Relaxed structures: Pmmn Ag3Sn(001) on Fm-3m TiN(100)

3 cells of Ag3Sn(001) on 10 of TiN(100), with [010] along [011]; the film is strained by +4.7% and −0.6% in the plane and −2.1% along its normal. The learned potential PET-MAD placed the film on the substrate, for up to three pairs of terminations. DFT then relaxed up to 6 Å on each side of the interface, with the rest of the substrate held and the rest of the film rigid, and the same atoms of each slab alone.

The interface (54 Ag, 60 N, 18 Sn and 60 Ti atoms), relaxed in r2SCAN+rVV10:
192
Lattice="5.9858 0 0 0 14.9645 0 0 0 40.32" pbc="T T F"
N 0.001 0 6.877
N 2.994 0 6.877
N 0.001 2.993 6.877
N 2.994 2.993 6.877
N 0.001 5.985 6.877
N 2.994 5.985 6.877
N 0.001 8.978 6.877
N 2.994 8.978 6.877
N 0.001 11.971 6.877
N 2.994 11.971 6.877
Ti 1.496 1.494 7.06
Ti 4.489 1.494 7.06
Ti 1.496 4.487 7.06
Ti 4.489 4.487 7.06
Ti 1.496 7.48 7.06
Ti 4.489 7.48 7.06
Ti 1.496 10.473 7.06
Ti 4.489 10.473 7.06
Ti 1.496 13.466 7.06
Ti 4.489 13.466 7.06
N 1.496 1.495 9.041
N 4.489 1.495 9.041
N 1.496 4.488 9.041
N 4.489 4.488 9.041
N 1.496 7.48 9.041
N 4.489 7.48 9.041
N 1.496 10.473 9.041
N 4.489 10.473 9.041
N 1.496 13.466 9.041
N 4.489 13.466 9.041
Ti 2.991 2.991 9.061
Ti 5.984 2.991 9.061
Ti 2.991 5.984 9.061
Ti 5.984 5.984 9.061
Ti 2.991 8.977 9.061
Ti 5.984 8.977 9.061
Ti 2.991 11.969 9.061
Ti 5.984 11.969 9.061
Ti 2.991 14.962 9.061
Ti 5.984 14.962 9.061
Ti 1.494 1.496 11.141
Ti 4.487 1.496 11.141
Ti 1.494 4.489 11.141
Ti 4.487 4.489 11.141
Ti 1.494 7.482 11.141
Ti 4.487 7.482 11.141
Ti 1.494 10.475 11.141
Ti 4.487 10.475 11.141
Ti 1.494 13.468 11.141
Ti 4.487 13.468 11.141
N -0.001 -0.001 11.171
N 2.992 -0.001 11.171
N -0.001 2.992 11.171
N 2.992 2.992 11.171
N -0.001 5.984 11.171
N 2.992 5.984 11.171
N -0.001 8.977 11.171
N 2.992 8.977 11.171
N -0.001 11.97 11.171
N 2.992 11.97 11.171
N 1.494 4.488 13.247
N 4.487 4.486 13.245
N 1.495 7.481 13.245
N 4.487 7.482 13.243
N 1.494 13.467 13.242
N 4.487 13.467 13.242
N 1.494 1.496 13.253
N 4.487 1.496 13.252
Ti 2.991 2.992 13.29
Ti 5.984 2.992 13.29
Ti 2.991 5.984 13.286
Ti 5.983 5.985 13.285
Ti 2.991 8.976 13.29
Ti 5.984 8.976 13.29
N 1.494 10.474 13.255
N 4.487 10.473 13.255
Ti 2.992 11.972 13.288
Ti 5.983 11.972 13.288
Ti 2.991 14.962 13.287
Ti 5.983 14.962 13.287
Ti 1.494 1.495 15.366
Ti 4.487 1.499 15.37
N 0.001 2.991 15.402
N 2.987 2.991 15.401
Ti 1.494 4.482 15.363
Ti 4.487 4.478 15.361
N 2.989 5.984 15.39
N 5.985 5.984 15.39
Ti 1.494 7.488 15.359
Ti 4.486 7.489 15.359
N 0 8.977 15.402
N 2.988 8.977 15.401
Ti 1.494 10.473 15.367
Ti 4.487 10.471 15.373
N 2.989 11.97 15.396
N 5.984 11.97 15.396
Ti 1.494 13.463 15.354
Ti 4.487 13.464 15.356
N 2.989 14.961 15.393
N 5.984 14.961 15.394
Ti 0 3.002 17.43
Ti 2.989 3.002 17.429
N 4.487 4.462 17.439
Ti 2.997 5.991 17.42
Ti 5.975 5.991 17.419
N 4.487 7.499 17.442
Ti 0.002 8.954 17.43
Ti 2.986 8.954 17.429
Ti 0.003 12.004 17.425
Ti 2.984 12.004 17.425
Ti 2.989 14.929 17.423
Ti 5.984 14.929 17.422
N 1.494 1.492 17.499
N 4.487 1.511 17.462
N 1.494 4.487 17.486
N 1.494 7.48 17.477
N 1.494 10.474 17.499
N 4.487 10.465 17.484
N 1.494 13.466 17.471
N 4.487 13.462 17.45
Ag 1.484 0.918 19.998
Sn 4.478 0.891 20.026
Ag 1.485 10.75 19.969
Sn 4.479 10.758 19.993
Ag 1.484 5.779 20.094
Sn 4.478 5.82 20.101
Ag 0.019 13.284 20.572
Ag 2.953 13.284 20.572
Ag 3.009 3.314 20.692
Ag 5.948 3.314 20.691
Ag 2.986 8.326 20.661
Ag 5.972 8.326 20.661
Ag 2.972 0.793 22.468
Ag 5.982 0.793 22.468
Ag 2.978 5.79 22.5
Ag 5.976 5.79 22.5
Ag 2.973 10.789 22.467
Ag 5.982 10.789 22.467
Sn 1.484 3.285 23.204
Sn 1.485 8.296 23.195
Ag 4.478 8.277 23.231
Sn 1.485 13.27 23.16
Ag 4.478 13.278 23.156
Ag 4.478 3.289 23.27
Ag 1.484 0.798 24.992
Sn 4.478 0.798 24.984
Ag 1.484 5.786 24.992
Sn 4.478 5.786 24.984
Ag 1.484 10.774 24.992
Sn 4.478 10.774 24.984
Ag 2.985 3.29 25.827
Ag 5.966 3.294 25.829
Ag 2.985 8.278 25.827
Ag 5.966 8.283 25.829
Ag 2.985 13.266 25.827
Ag 5.966 13.271 25.829
Ag 2.975 0.799 27.488
Ag 5.98 0.794 27.487
Ag 2.975 5.788 27.488
Ag 5.98 5.782 27.487
Ag 2.975 10.776 27.488
Ag 5.98 10.771 27.487
Sn 1.482 3.29 28.331
Ag 4.475 3.291 28.322
Sn 1.482 8.278 28.331
Ag 4.475 8.279 28.322
Sn 1.482 13.266 28.331
Ag 4.475 13.267 28.322
Sn 4.476 0.795 30.044
Sn 4.476 5.783 30.044
Sn 4.476 10.771 30.044
Ag 1.486 0.799 30.078
Ag 1.486 5.787 30.078
Ag 1.486 10.775 30.078
Ag 0.016 3.291 30.857
Ag 2.945 3.293 30.859
Ag 0.016 8.279 30.857
Ag 2.945 8.281 30.859
Ag 0.016 13.267 30.857
Ag 2.945 13.27 30.859
Ag 0.017 0.8 32.597
Ag 2.951 0.805 32.601
Ag 0.017 5.788 32.597
Ag 2.951 5.793 32.601
Ag 0.017 10.776 32.597
Ag 2.951 10.782 32.601
Ag 4.477 3.292 33.224
Ag 4.477 8.28 33.224
Ag 4.477 13.269 33.224
Sn 1.481 3.303 33.447
Sn 1.481 8.292 33.447
Sn 1.481 13.28 33.447

The strained slab of Pmmn Ag3Sn(001) alone (54 Ag and 18 Sn atoms), relaxed in r2SCAN+rVV10:
72
Lattice="5.9858 0 0 0 14.9645 0 0 0 26.88" pbc="T T F"
Sn 4.467 0.796 6.706
Sn 4.465 5.785 6.706
Sn 4.466 10.773 6.706
Ag 1.474 0.795 6.901
Ag 1.472 5.782 6.901
Ag 1.474 10.77 6.901
Ag 3.009 3.29 7.512
Ag 5.924 3.288 7.512
Ag 3.008 8.277 7.513
Ag 5.923 8.277 7.513
Ag 3.009 13.266 7.514
Ag 5.924 13.265 7.513
Ag 3.003 0.79 9.25
Ag 5.932 0.79 9.249
Ag 3.001 5.779 9.249
Ag 5.93 5.776 9.249
Ag 3.002 10.767 9.25
Ag 5.931 10.767 9.249
Sn 1.474 3.282 9.999
Ag 4.466 3.283 10.038
Sn 1.473 8.271 10
Ag 4.467 8.271 10.039
Sn 1.474 13.259 10
Ag 4.468 13.259 10.039
Ag 1.474 0.787 11.77
Sn 4.468 0.786 11.762
Ag 1.474 5.775 11.77
Sn 4.468 5.775 11.762
Ag 1.474 10.763 11.77
Sn 4.468 10.763 11.762
Ag 2.975 3.279 12.606
Ag 5.956 3.283 12.607
Ag 2.975 8.267 12.606
Ag 5.956 8.271 12.607
Ag 2.975 13.255 12.606
Ag 5.956 13.259 12.607
Ag 2.965 0.788 14.266
Ag 5.97 0.783 14.265
Ag 2.965 5.776 14.266
Ag 5.97 5.771 14.265
Ag 2.965 10.765 14.266
Ag 5.97 10.759 14.265
Sn 1.472 3.278 15.11
Ag 4.465 3.279 15.1
Sn 1.472 8.267 15.11
Ag 4.465 8.268 15.1
Sn 1.472 13.255 15.11
Ag 4.465 13.256 15.1
Sn 4.466 0.783 16.822
Sn 4.466 5.772 16.822
Sn 4.466 10.76 16.822
Ag 1.476 0.788 16.856
Ag 1.476 5.776 16.856
Ag 1.476 10.764 16.856
Ag 0.006 3.28 17.636
Ag 2.935 3.282 17.637
Ag 0.006 8.268 17.636
Ag 2.935 8.27 17.637
Ag 0.006 13.256 17.636
Ag 2.935 13.258 17.637
Ag 0.007 0.789 19.376
Ag 2.941 0.794 19.379
Ag 0.007 5.777 19.376
Ag 2.941 5.782 19.379
Ag 0.007 10.765 19.376
Ag 2.941 10.771 19.379
Ag 4.468 3.281 20.002
Ag 4.468 8.269 20.002
Ag 4.468 13.257 20.002
Sn 1.471 3.292 20.225
Sn 1.471 8.28 20.225
Sn 1.471 13.269 20.225
